Relaxed point defects in SbS2 (C2/m)

Each is one defect in a periodic cell, named by the atoms that it adds and removes. Nearby atoms may have rearranged, and its site needn't be the most stable one. Unless it was free, the lattice is the bulk crystal's, which may come from another functional.

Os in place of one Sb atom (OsS32Sb15, charge -3), loosely relaxed in r2SCAN+rVV10:
48
Lattice="7.6506 -5.8647 0.0539 -1.0996 1.9549 -9.6104 7.6506 9.7745 0.0539" pbc="T T T"
S 5.739 2.008 -9.218
S 5.668 5.732 -9.117
S 5.916 -1.521 -8.97
S 6.052 9.345 -8.969
Sb 8.941 0.125 -8.903
Sb 1.272 1.826 -8.931
Sb 9.02 4.294 -8.715
Sb 9.216 7.213 -8.506
S 3.039 3.925 -8.279
S 3.115 0.179 -8.128
S 10.788 1.919 -8.101
S 11.643 5.865 -7.387
S 7.286 1.988 -6.244
S 7.284 5.824 -6.249
S 7.099 -2.199 -6.036
S 7.126 10.092 -6.009
Sb 5.423 7.994 -5.688
Sb 5.431 -0.13 -5.648
Sb 5.502 3.889 -5.614
S 9.788 -0.06 -5.359
S 9.871 3.865 -5.369
Os 13.065 5.898 -5.394
S 9.807 7.859 -5.344
S 2.16 1.918 -5.242
S 4.09 -2.188 -4.552
S 11.798 4.158 -4.497
S 3.927 6.048 -4.399
S 4.004 1.912 -4.324
Sb 8.455 1.891 -4.078
Sb 8.458 5.902 -4.1
Sb 0.649 0.076 -3.872
Sb 8.345 -2.027 -3.844
S 6.55 7.752 -3.473
S 6.561 0.016 -3.441
S 6.624 3.905 -3.431
S 6.548 -3.877 -3.331
S 3.459 0.005 -1.505
S 3.572 4.015 -1.494
S 11.596 2.238 -1.097
S 11.595 5.48 -0.984
Sb 5.239 1.918 -0.863
Sb 5.359 -1.97 -0.687
S 8.574 -0.043 -0.717
Sb 5.399 5.865 -0.698
S 8.636 -3.744 -0.605
S 8.54 3.938 -0.556
S 8.733 7.758 -0.635
Sb 13.49 3.85 -0.143

Os in place of one Sb atom (OsS32Sb15, charge -1), loosely relaxed in r2SCAN+rVV10:
48
Lattice="7.6506 -5.8647 0.0539 -1.0996 1.9549 -9.6104 7.6506 9.7745 0.0539" pbc="T T T"
S 5.72 -1.917 -8.991
S 5.732 1.946 -9.014
S 5.719 5.855 -9.025
S 5.739 9.693 -9.007
Sb 8.962 0.026 -8.77
Sb 1.295 1.962 -8.822
Sb 8.978 3.947 -8.752
Sb 8.981 7.825 -8.729
S 3.081 0.036 -8.151
S 3.07 3.923 -8.162
S 10.727 1.977 -8.122
S 10.79 5.902 -8.067
S 7.458 1.994 -6.19
S 7.42 5.855 -6.189
S 7.194 -2.234 -5.972
S 7.199 10.074 -5.947
Sb 5.569 -0.079 -5.611
Sb 5.614 3.928 -5.582
Sb 5.555 7.961 -5.596
S 9.907 -0.078 -5.309
S 10.005 3.91 -5.286
S 9.945 7.792 -5.33
S 2.294 1.902 -5.219
Os 13.2 5.893 -5.21
S 4.228 -2.123 -4.501
S 11.927 4.137 -4.387
S 4.134 1.903 -4.292
S 4.056 5.912 -4.348
Sb 8.56 1.93 -4.007
Sb 8.571 5.864 -4.024
Sb 0.853 0.018 -3.874
Sb 8.507 -1.994 -3.822
S 6.68 0.011 -3.395
S 6.717 3.898 -3.384
S 6.661 7.778 -3.391
S 6.708 -3.886 -3.283
S 3.548 -0.008 -1.397
S 3.565 3.883 -1.393
S 11.245 1.995 -1.333
S 11.24 5.827 -1.311
Sb 5.314 1.918 -0.756
Sb 5.365 -1.99 -0.732
Sb 13.011 3.899 -0.678
Sb 5.36 5.845 -0.746
S 8.562 -3.867 -0.486
S 8.583 0.054 -0.499
S 8.58 3.957 -0.494
S 8.583 7.815 -0.502

Os in place of one Sb atom (OsS32Sb15, charge +1), loosely relaxed in r2SCAN+rVV10:
48
Lattice="7.6506 -5.8647 0.0539 -1.0996 1.9549 -9.6104 7.6506 9.7745 0.0539" pbc="T T T"
S 5.787 2.033 -9.1
S 5.768 5.77 -9.057
S 5.884 -1.657 -9.018
Sb 9.033 -0.003 -8.872
Sb 1.373 1.996 -8.929
S 5.951 9.419 -8.922
Sb 9.071 3.896 -8.687
Sb 9.082 7.854 -8.698
S 3.09 3.926 -8.254
S 3.151 0.146 -8.198
S 10.782 1.889 -8.105
S 11.345 5.848 -7.556
S 7.354 1.881 -6.22
S 7.262 6.004 -6.192
S 7.023 -2.257 -6.102
S 7.011 10.033 -6.045
Sb 5.54 -0.018 -5.684
Sb 5.453 3.893 -5.591
Sb 5.51 7.815 -5.582
S 2.171 1.899 -5.352
Os 12.952 5.867 -5.366
S 9.813 -0.07 -5.35
S 9.815 3.927 -5.31
S 9.816 7.82 -5.348
S 4.06 -2.146 -4.607
S 11.683 4.246 -4.463
S 3.993 1.936 -4.396
S 3.949 5.822 -4.379
Sb 8.351 -2.069 -3.959
Sb 8.464 1.865 -4.001
Sb 8.426 5.924 -3.994
Sb 0.659 0.102 -3.947
S 6.522 -3.897 -3.392
S 6.586 -0.001 -3.43
S 6.632 3.901 -3.428
S 6.558 7.797 -3.343
S 3.568 0.012 -1.497
S 3.636 3.937 -1.468
S 11.487 2.137 -1.129
S 11.503 5.627 -1.144
Sb 5.371 1.937 -0.863
Sb 5.434 -1.98 -0.785
Sb 5.471 5.816 -0.714
S 8.632 -3.802 -0.633
S 8.685 0.266 -0.495
S 8.757 7.557 -0.471
S 8.675 3.948 -0.435
Sb 13.315 3.881 -0.232

Os in place of one Sb atom (OsS32Sb15, charge -2, atomic moments summing to 0.5 μB), loosely relaxed in r2SCAN+rVV10:
48
Lattice="7.6506 -5.8647 0.0539 -1.0996 1.9549 -9.6104 7.6506 9.7745 0.0539" pbc="T T T"
S 5.738 -1.895 -9.012
S 5.738 1.919 -9.023
S 5.736 5.849 -9.009
S 5.757 9.737 -9.021
Sb 8.959 0.017 -8.77
Sb 1.308 1.951 -8.845
Sb 8.998 3.96 -8.734
Sb 9.026 7.835 -8.707
S 3.097 0.044 -8.155
S 3.073 3.906 -8.155
S 10.739 1.978 -8.109
S 10.826 5.915 -8.05
S 7.437 1.988 -6.196
S 7.4 5.865 -6.194
S 7.183 -2.243 -5.964
S 7.18 10.076 -5.934
Sb 5.555 -0.101 -5.625
Sb 5.579 3.925 -5.577
Sb 5.544 7.978 -5.592
S 9.928 7.791 -5.353
S 9.889 -0.069 -5.306
S 9.988 3.894 -5.3
S 2.266 1.911 -5.219
Os 13.197 5.889 -5.211
S 4.208 -2.145 -4.512
S 11.906 4.157 -4.382
S 4.112 1.899 -4.305
S 4.037 5.894 -4.341
Sb 8.586 5.857 -4.05
Sb 8.536 1.926 -4.014
Sb 8.512 -2.005 -3.811
Sb 0.841 0.007 -3.849
S 6.659 0.01 -3.402
S 6.701 3.905 -3.388
S 6.656 7.784 -3.388
S 6.703 -3.887 -3.269
S 3.558 0.014 -1.417
S 3.581 3.888 -1.387
S 11.252 1.975 -1.321
S 11.242 5.842 -1.318
Sb 5.386 -1.996 -0.763
Sb 5.322 1.924 -0.745
Sb 13.027 3.918 -0.681
Sb 5.364 5.857 -0.729
S 8.581 -3.861 -0.514
S 8.601 0.042 -0.489
S 8.599 3.944 -0.474
S 8.605 7.807 -0.52

Os in place of one Sb atom (OsS32Sb15, atomic moments summing to 0.8 μB), loosely relaxed in r2SCAN+rVV10:
48
Lattice="7.6506 -5.8647 0.0539 -1.0996 1.9549 -9.6104 7.6506 9.7745 0.0539" pbc="T T T"
S 5.728 -1.906 -9.001
S 5.742 1.944 -9.02
S 5.723 5.857 -9.018
S 5.759 9.689 -9.009
Sb 8.961 0.02 -8.799
Sb 1.302 1.958 -8.848
Sb 8.999 3.95 -8.769
Sb 8.986 7.822 -8.748
S 3.066 3.923 -8.155
S 3.087 0.049 -8.148
S 10.725 1.963 -8.118
S 10.798 5.895 -8.039
S 7.446 1.94 -6.186
S 7.387 5.928 -6.177
S 7.183 -2.252 -5.995
S 7.173 10.064 -5.961
Sb 5.62 -0.039 -5.609
Sb 5.58 3.917 -5.589
Sb 5.585 7.887 -5.566
S 9.906 -0.077 -5.295
S 9.976 3.947 -5.302
S 9.964 7.781 -5.322
S 2.301 1.911 -5.231
Os 13.213 5.891 -5.186
S 4.211 -2.13 -4.489
S 11.863 4.179 -4.38
S 4.144 1.907 -4.311
S 4.061 5.865 -4.346
Sb 8.543 1.922 -3.982
Sb 8.557 5.877 -3.999
Sb 0.835 0.042 -3.88
Sb 8.5 -2.011 -3.846
S 6.693 0.02 -3.375
S 6.713 3.902 -3.402
S 6.656 7.797 -3.355
S 6.714 -3.904 -3.258
S 3.552 -0.002 -1.418
S 3.577 3.887 -1.41
S 11.251 1.997 -1.346
S 11.248 5.823 -1.318
Sb 5.369 -1.985 -0.718
Sb 5.313 1.926 -0.739
Sb 5.371 5.852 -0.732
Sb 13.01 3.896 -0.642
S 8.559 -3.872 -0.518
S 8.589 0.068 -0.512
S 8.581 3.956 -0.495
S 8.594 7.796 -0.523

Os in place of one Sb atom (OsS32Sb15, charge +3), loosely relaxed in r2SCAN+rVV10:
48
Lattice="7.6506 -5.8647 0.0539 -1.0996 1.9549 -9.6104 7.6506 9.7745 0.0539" pbc="T T T"
Os 1.262 1.761 -9.131
S 5.622 1.851 -9.015
S 5.588 5.667 -8.986
S 5.675 -2.063 -8.943
Sb 8.812 7.595 -8.909
S 5.616 9.925 -8.836
Sb 8.923 -0.126 -8.677
Sb 8.9 3.73 -8.738
S 2.745 3.482 -8.361
S 2.663 0.133 -8.324
S 10.559 5.959 -8.123
S 10.717 1.934 -8.037
S 7.497 2.009 -6.179
S 7.52 5.962 -6.2
S 7.563 9.986 -6.158
S 7.521 -1.879 -6.109
Sb 5.676 0.091 -5.566
Sb 5.661 4.05 -5.603
Sb 5.652 7.963 -5.569
Sb 13.377 5.941 -5.515
S 10.099 -0.037 -5.263
S 10.064 4.022 -5.269
S 2.47 1.977 -5.207
S 10.087 8.013 -5.187
S 4.204 -1.839 -4.251
S 11.842 3.98 -4.251
S 4.239 5.989 -4.318
S 4.253 2.085 -4.229
Sb 0.972 0.136 -3.969
Sb 8.632 2.051 -4.001
Sb 8.62 5.966 -3.994
Sb 8.619 -1.834 -3.894
S 6.79 0.045 -3.351
S 6.811 3.992 -3.412
S 6.774 7.982 -3.371
S 6.751 -3.849 -3.308
S 3.508 -0.182 -1.459
S 11.106 5.803 -1.445
S 11.163 1.854 -1.313
S 3.536 3.877 -1.337
Sb 5.208 -2.114 -0.791
Sb 5.306 1.745 -0.815
Sb 12.884 3.765 -0.699
Sb 5.261 5.686 -0.696
S 8.432 3.768 -0.491
S 8.523 -0.183 -0.407
S 8.444 8.24 -0.32
S 8.635 -4.096 -0.226

Os in place of one Sb atom (OsS32Sb15, charge +2, atomic moments summing to 2.3 μB), loosely relaxed in r2SCAN+rVV10:
48
Lattice="7.6506 -5.8647 0.0539 -1.0996 1.9549 -9.6104 7.6506 9.7745 0.0539" pbc="T T T"
Os 1.277 1.951 -9.292
S 5.646 -1.999 -9.016
S 5.631 1.871 -9.045
S 5.65 5.644 -9.002
Sb 8.873 7.814 -8.858
S 5.643 9.985 -8.909
Sb 8.964 0.038 -8.667
Sb 8.902 3.903 -8.711
S 2.708 0.246 -8.389
S 2.769 3.573 -8.341
S 10.619 6.038 -8.134
S 10.748 1.943 -8.028
S 7.469 1.962 -6.156
S 7.479 5.858 -6.155
S 7.484 -1.937 -6.107
S 7.505 9.869 -6.14
Sb 5.644 0.014 -5.528
Sb 5.619 3.952 -5.539
Sb 13.317 5.865 -5.466
Sb 5.646 7.871 -5.545
S 10.087 -0.099 -5.26
S 10.072 3.932 -5.256
S 2.426 1.921 -5.246
S 10.058 7.871 -5.232
S 4.205 5.925 -4.268
S 4.168 -1.901 -4.234
S 4.194 2 -4.204
S 11.837 3.911 -4.197
Sb 0.971 -0.002 -3.994
Sb 8.62 1.953 -3.984
Sb 8.604 5.859 -3.968
Sb 8.63 -1.962 -3.922
S 6.779 3.883 -3.352
S 6.746 -3.898 -3.296
S 6.78 0.018 -3.331
S 6.759 7.844 -3.347
S 3.501 -0.041 -1.57
S 11.101 5.86 -1.437
S 11.185 1.869 -1.289
S 3.559 3.944 -1.339
Sb 5.259 -2.041 -0.832
Sb 5.335 1.917 -0.746
Sb 12.914 3.862 -0.716
Sb 5.264 5.836 -0.703
S 8.496 3.755 -0.495
S 8.545 -0.054 -0.418
S 8.511 8.15 -0.389
S 8.623 -4.01 -0.277
